Relaxed structures: Fdd2 PtF4(100) on P63/mmc MoSe2(0001)

1 cell of PtF4(100) on 3 of MoSe2(0001), with [011] along [1-100]; the film is strained by +3.6% and +3.5% in the plane and −3.5% along its normal. The learned potential PET-MAD placed the film on the substrate, for up to three pairs of terminations. DFT then relaxed up to 6 Å on each side of the interface, with the rest of the substrate held and the rest of the film rigid, and the same atoms of each slab alone.

The interface (32 F, 12 Mo, 8 Pt and 24 Se atoms), relaxed in r2SCAN+rVV10:
76
Lattice="0 5.733 0 -4.9649 -2.8665 0 0 0 57.6" pbc="T T F"
Se -4.96 0.955 7.056
Se -1.65 0.955 7.056
Se -3.305 3.822 7.056
Mo -4.962 -0.956 8.71
Mo -3.307 1.91 8.71
Mo -1.652 4.777 8.71
Se -4.963 0.954 10.359
Se -1.653 0.954 10.359
Se -3.308 3.821 10.359
Se -1.655 -0.956 13.644
Se -3.31 1.911 13.644
Se 0 1.911 13.644
Mo -3.31 -1.911 15.303
Mo -1.655 0.955 15.303
Mo 0 3.822 15.303
Se -1.655 -0.956 16.962
Se -3.31 1.911 16.962
Se 0 1.911 16.962
Se -3.31 -1.911 20.207
Se -1.655 0.955 20.207
Se 0 3.822 20.207
Mo -1.655 -0.956 21.866
Mo -3.31 1.911 21.866
Mo 0 1.911 21.866
Se -3.31 -1.911 23.525
Se -1.655 0.955 23.525
Se 0 3.822 23.525
Se -3.359 -0.012 26.699
Se -0.045 -0.015 26.698
Se -1.704 2.856 26.699
Mo -1.7 -0.963 28.342
Mo -3.357 1.9 28.345
Mo -0.053 1.892 28.339
Se -3.367 -0.019 29.984
Se -0.046 -0.014 30.017
Se -1.698 2.862 29.995
F -2.046 1.271 32.245
F -2.144 4.295 32.563
F -4.382 0.048 32.96
Pt -2.608 0.072 33.599
F -0.624 0.2 34.161
F -2.971 1.806 34.596
F -3.146 -1.214 35.041
Pt -4.239 2.939 35.634
F -0.197 4.317 36.331
F -0.255 1.44 36.748
F -2.585 0.12 36.919
F -2.699 2.9 36.935
Pt -1.867 1.464 38
F -3.403 -1.389 39.127
F -3.407 1.485 39.091
F -0.998 2.984 39.064
F -1.007 0.119 39.159
Pt -1.865 4.324 40.225
F -2.524 2.921 41.305
F -0.146 4.325 41.311
F -2.626 0.024 41.374
F -0.045 1.5 41.38
Pt -4.35 0.031 42.458
F -3.48 1.551 43.522
F -0.925 2.918 43.549
F -3.49 -1.314 43.617
F -0.92 0.044 43.586
Pt -4.348 2.891 44.683
F -0.13 1.44 45.831
F -2.633 2.899 45.796
F -0.099 4.398 45.759
F -2.62 0.114 45.923
Pt -1.845 1.494 46.942
F -0.886 2.972 47.945
F -0.916 0.189 48.093
F -3.346 1.6 48.077
F -3.145 -1.334 48.292
Pt -1.543 4.362 49.249
F -1.914 2.972 50.434
F -1.971 -0.107 50.559

The strained slab of Fdd2 PtF4(100) alone (32 F and 8 Pt atoms), relaxed in r2SCAN+rVV10:
40
Lattice="0 5.733 0 -4.9649 -2.8665 0 0 0 32" pbc="T T F"
F -1.876 1.198 6.902
F -4.237 -0.147 7.289
F -1.816 4.321 7.691
Pt -2.664 0.152 8.232
F -3.554 1.999 8.761
F -0.975 0.732 9.283
F -3.556 -0.949 9.691
Pt -4.328 3.031 10.237
F -0.137 4.308 10.916
F -2.606 2.789 11.293
F -2.517 0.08 11.54
F -0.086 1.39 11.625
Pt -1.863 1.476 12.589
F -3.399 -1.378 13.716
F -1.003 0.131 13.748
F -3.403 1.497 13.68
F -0.993 2.996 13.653
Pt -1.861 4.336 14.814
F -2.52 2.933 15.894
F -0.142 4.337 15.9
F -2.622 0.036 15.964
F -0.041 1.512 15.97
Pt -4.345 0.043 17.047
F -3.476 1.563 18.111
F -0.92 2.93 18.139
F -3.486 -1.302 18.206
F -0.916 0.056 18.175
Pt -4.344 2.903 19.272
F -0.095 4.41 20.348
F -0.126 1.452 20.42
F -2.629 2.911 20.386
F -2.616 0.125 20.512
Pt -1.84 1.506 21.532
F -0.882 2.984 22.534
F -0.912 0.201 22.682
F -3.342 1.612 22.666
F -3.141 -1.322 22.881
Pt -1.539 4.374 23.839
F -1.91 2.984 25.023
F -1.966 -0.095 25.148
